Tetragonal CaCuPN from first principles

CaCuPN was derived from CaNiPN (P4/nmm; itself a constructed crystal) by replacing Ni by Cu.

Our DFT code relaxed the cell in r2SCAN, with our DFT code's soft PAW datasets, plane waves to 500 eV, Gaussian smearing of 0.1 eV. A copy was also relaxed with the hybrid HSE06 (our DFT code) and PBEsol (our DFT code).

Computing times, on virtual CPUs of a shared AMD EPYC server
Method | k-points | One run
r2SCAN (our DFT code) | 10×10×5 | 44 s on 1 CPU
PBEsol (our DFT code) | 10×10×5 | 26 s on 1 CPU
revTPSS (VASP) | 10×10×5 | not given
OFR2 (VASP) | 10×10×5 | not given
HSE03 (our DFT code) | 8×8×4 | 39 s on 4 CPUs
HSE06 (our DFT code) | 8×8×4 | 39 s on 4 CPUs
One run is the wall time to compute the 8-atom cell from scratch, at fixed geometry with those k-points, plus any analysis of its bands, orbitals and charges, which differs between methods.

The formation energy's elemental references include orthorhombic P. The resistivity is only the part that phonons cause in a perfect, ordered crystal, by the Boltzmann equation with harmonic phonons and no thermal expansion. In tests, half of 74 compounds measured 1.1 to 2 times r2SCAN's value, or 1.2 to 2.1 times PBEsol's, in part from their defects. A quarter measured more, carbides often several times as much, and a few about a third less than was computed. The mean over directions is the inverse of the mean conductivity, and is near a polycrystal's value. HSE06 tends to make a metal's bands too wide and its moments too large, so a GGA is often nearer to measurement.

The crystal is tetragonal (P4/nmm). Its primitive cell in POSCAR format:
CaCuPN
1.0
3.719 0 0
0 3.719 0
0 0 8.2398
N P Ca Cu
2 2 2 2
Direct
0.5 0 0.6367
0 0.5 0.3633
0.5 0 0.8366
0 0.5 0.1634
0.5 0 0.3525
0 0.5 0.6475
0 0 0
0.5 0.5 0

At 0 K, r2SCAN finds no imaginary vibration in a supercell of 256 atoms.

Property | Method and value
Formation energy (eV/atom) | r2SCAN gives −0.860, HSE06 gives −0.707, PBEsol gives −0.811
Volume per atom (Å³) | r2SCAN gives 14.25, HSE06 gives 14.35, PBEsol gives 14.00
Resistivity from phonons at 300 K (mean over directions), in μΩ cm | r2SCAN gives 13.6, PBEsol gives 13.2
Bulk modulus (GPa) | HSE06 gives 105, PBEsol gives 111

It has no band gap in r2SCAN, and the states at the Fermi level are mainly P p and N p. It has none in HSE03 or HSE06 either.